Relaxed surfaces of Co24Pt5 (I-43m)

Miller indices refer to the conventional cell with roughly a = 8.8 Å. A slab's termination, or an adsorbate's site, needn't be the most stable one. Unless it was free, the lattice is the bulk crystal's, which may come from another functional.

A (110) slab (48 Co and 10 Pt atoms, net moment 94.2 μB), relaxed in r2SCAN:
58
Lattice="7.5958 0 0 -2.5319 7.1614 0 0 0 25.2232" pbc="T T F"
Co 6.793 2.085 7.247
Co 3.032 2.226 7.232
Co 1.088 3.6 7.232
Co -0.299 7.1 7.247
Pt 3.431 4.852 7.337
Co 5.017 0.362 7.479
Co -1.331 4.851 7.479
Co 4.843 6.849 7.821
Co 4.949 2.898 8.252
Co 1.083 5.632 8.252
Co 1.092 1.545 8.404
Pt 3.505 0.918 9.486
Co 6.341 1.229 9.543
Pt -0.302 3.61 9.486
Pt 2.517 3.56 9.538
Co 4.895 4.953 9.516
Co 3.038 6.266 9.516
Co -0.955 6.388 9.543
Co 1.109 1.569 10.675
Co 4.893 2.899 10.662
Co 1.102 5.579 10.662
Co 4.909 6.942 11.261
Co 4.912 0.369 11.548
Co -1.289 4.754 11.548
Co 3.049 2.243 11.825
Co 1.098 3.622 11.825
Pt 3.47 4.908 11.807
Co 6.647 2.194 11.917
Co -0.148 6.998 11.917
Co 4.916 3.418 13.306
Co 1.583 5.774 13.306
Co 6.162 0.041 13.398
Pt 0.939 1.327 13.417
Co -2.015 5.823 13.398
Co 3.775 1.174 13.675
Co -0.152 3.95 13.675
Co 2.377 3.361 13.962
Co 3.641 5.149 14.548
Co 6.166 1.999 14.561
Co -0.171 6.48 14.561
Pt 4.762 0.03 15.737
Co 2.363 1.372 15.707
Co 0.506 2.685 15.707
Co 4.109 2.807 15.681
Pt -1.559 4.499 15.737
Co 1.277 4.81 15.681
Pt 5.049 7.141 15.685
Co 3.624 5.126 16.819
Co 6.147 2.051 16.971
Co -0.115 6.479 16.971
Co 2.311 3.268 17.403
Co 3.733 1.27 17.744
Co -0.047 3.943 17.744
Pt 0.899 1.271 17.886
Co 6.152 0.02 17.992
Co 4.765 3.519 17.977
Co 1.729 5.666 17.977
Co -2.032 5.807 17.992

A (100) slab (72 Co and 15 Pt atoms, net moment 142 μB), relaxed in r2SCAN:
87
Lattice="8.7709 0 0 0 8.7709 0 0 0 26.809" pbc="T T F"
Co 0.837 0.837 7.195
Co 7.934 7.934 7.195
Pt 2.668 2.668 7.599
Pt 6.103 6.103 7.599
Co 3.136 0.242 7.989
Co 0.242 3.136 7.989
Co 8.529 5.635 7.989
Co 5.635 8.529 7.989
Co 5.101 1.954 8.099
Co 6.817 3.67 8.099
Co 1.954 5.101 8.099
Co 3.67 6.817 8.099
Co 7.48 1.291 8.556
Co 1.291 7.48 8.556
Pt 4.385 4.385 8.922
Co 1.178 1.178 9.331
Co 7.593 7.593 9.331
Co 3.612 1.909 9.851
Co 1.909 3.612 9.851
Co 6.862 5.159 9.851
Co 5.159 6.862 9.851
Co 5.624 0.279 10.302
Co 8.492 3.146 10.302
Co 0.279 5.624 10.302
Co 3.146 8.492 10.302
Pt 5.996 2.775 10.608
Pt 2.775 5.996 10.608
Co 7.959 0.812 10.856
Co 0.812 7.959 10.856
Co 3.592 3.592 11.518
Co 5.179 5.179 11.518
Pt 1.633 1.633 11.775
Pt 7.138 7.138 11.775
Co 4.127 1.252 12.184
Co 1.252 4.127 12.184
Co 7.519 4.644 12.184
Co 4.644 7.519 12.184
Co 6.309 0.805 12.604
Co 7.966 2.462 12.604
Co 0.805 6.309 12.604
Co 2.462 7.966 12.604
Co 5.637 3.134 13.127
Co 3.134 5.637 13.127
Pt 0 0 13.404
Co 3.134 3.134 13.682
Co 5.637 5.637 13.682
Co 2.462 0.805 14.205
Co 0.805 2.462 14.205
Co 7.966 6.309 14.205
Co 6.309 7.966 14.205
Co 4.644 1.252 14.625
Co 7.519 4.127 14.625
Co 1.252 4.644 14.625
Co 4.127 7.519 14.625
Pt 7.138 1.633 15.034
Pt 1.633 7.138 15.034
Co 5.179 3.592 15.291
Co 3.592 5.179 15.291
Co 0.812 0.812 15.953
Co 7.959 7.959 15.953
Pt 2.775 2.775 16.201
Pt 5.996 5.996 16.201
Co 3.146 0.279 16.507
Co 0.279 3.146 16.507
Co 8.492 5.624 16.507
Co 5.624 8.492 16.507
Co 5.159 1.909 16.958
Co 6.862 3.612 16.958
Co 1.909 5.159 16.958
Co 3.612 6.862 16.958
Co 7.593 1.178 17.477
Co 1.178 7.593 17.477
Pt 4.385 4.385 17.887
Co 1.291 1.291 18.253
Co 7.48 7.48 18.253
Co 3.67 1.954 18.71
Co 1.954 3.67 18.71
Co 6.817 5.101 18.71
Co 5.101 6.817 18.71
Co 5.635 0.242 18.82
Co 8.529 3.136 18.82
Co 0.242 5.635 18.82
Co 3.136 8.529 18.82
Pt 6.103 2.668 19.21
Pt 2.668 6.103 19.21
Co 7.934 0.837 19.614
Co 0.837 7.934 19.614

A (211) slab (72 Co and 15 Pt atoms, net moment 143 μB), relaxed in r2SCAN with the first 29 atoms held:
87
Lattice="7.5958 0 0 0 12.404 0 0 0 24.529" pbc="T T F"
Co 1.102 5.017 10.691
Co 1.102 7.387 10.691
Co 5.569 2.317 10.942
Co 1.589 2.401 10.894
Co 1.589 10.003 10.894
Co 5.569 10.087 10.942
Co 3.037 6.202 11.375
Co 6.653 6.202 11.471
Co 7.418 1.185 11.596
Co 7.418 11.219 11.596
Co 7.447 3.801 12.122
Co 4.916 4.438 12.07
Co 4.916 7.966 12.07
Co 7.447 8.603 12.122
Pt 2.242 0 12.28
Pt 5.064 0 12.28
Co 3.634 2.317 12.31
Co 3.634 10.087 12.31
Co 2.384 4.165 12.647
Co 2.384 8.239 12.647
Pt 0.941 6.202 13.2
Co 1.24 2.037 13.456
Co 3.772 6.202 13.508
Co 1.24 10.367 13.456
Co 7.418 0 13.648
Pt 6.004 2.304 13.61
Pt 6.004 10.1 13.61
Co 6.166 5.069 13.838
Co 6.166 7.335 13.838
Co 6.43 1.18 7.296
Co 6.43 11.224 7.296
Co 3.172 3.708 7.432
Co 3.172 8.696 7.432
Co 6.7 3.625 7.561
Co 6.7 8.779 7.561
Co 0.903 0 7.716
Co 3.737 0 8.118
Co 4.941 5.012 8.116
Co 4.941 7.392 8.116
Co 2.188 1.88 8.504
Co 4.854 2.358 8.485
Co 4.854 10.046 8.485
Co 2.188 10.524 8.504
Co 1.149 4.03 8.603
Pt 2.582 6.202 8.615
Pt 7.298 6.202 8.608
Co 1.149 8.374 8.603
Co 7.461 2.07 9.202
Co 7.461 10.334 9.202
Pt 5.932 0 9.578
Co 1.264 0 9.922
Co 6.33 4.19 9.911
Co 6.33 8.214 9.911
Pt 3.478 3.916 10.046
Pt 3.478 8.488 10.046
Co 4.881 6.202 10.102
Co 3.589 1.157 10.224
Co 3.589 11.247 10.224
Co 3.638 1.181 14.25
Co 3.638 11.223 14.25
Co 4.144 3.834 14.428
Co 4.144 8.57 14.428
Co 0.464 3.873 14.537
Co 0.464 8.531 14.537
Co 5.582 0 14.908
Co 1.554 0 15.154
Co 2.322 5.007 15.15
Co 2.322 7.397 15.15
Co 2.344 2.39 15.625
Co 2.344 10.014 15.625
Co 7.404 1.792 15.707
Co 7.404 10.612 15.707
Pt 4.691 6.202 15.896
Pt 7.545 6.202 15.907
Co 4.939 2.024 16.129
Co 6.14 4.007 16.055
Co 6.14 8.397 16.055
Co 4.939 10.38 16.129
Pt 3.559 0 16.698
Co 3.649 3.995 16.82
Co 3.649 8.409 16.82
Co 6.35 0 17.008
Pt 0.96 3.865 17.061
Pt 0.96 8.539 17.061
Co 2.235 6.202 17.188
Co 1.269 1.195 17.329
Co 1.269 11.209 17.329
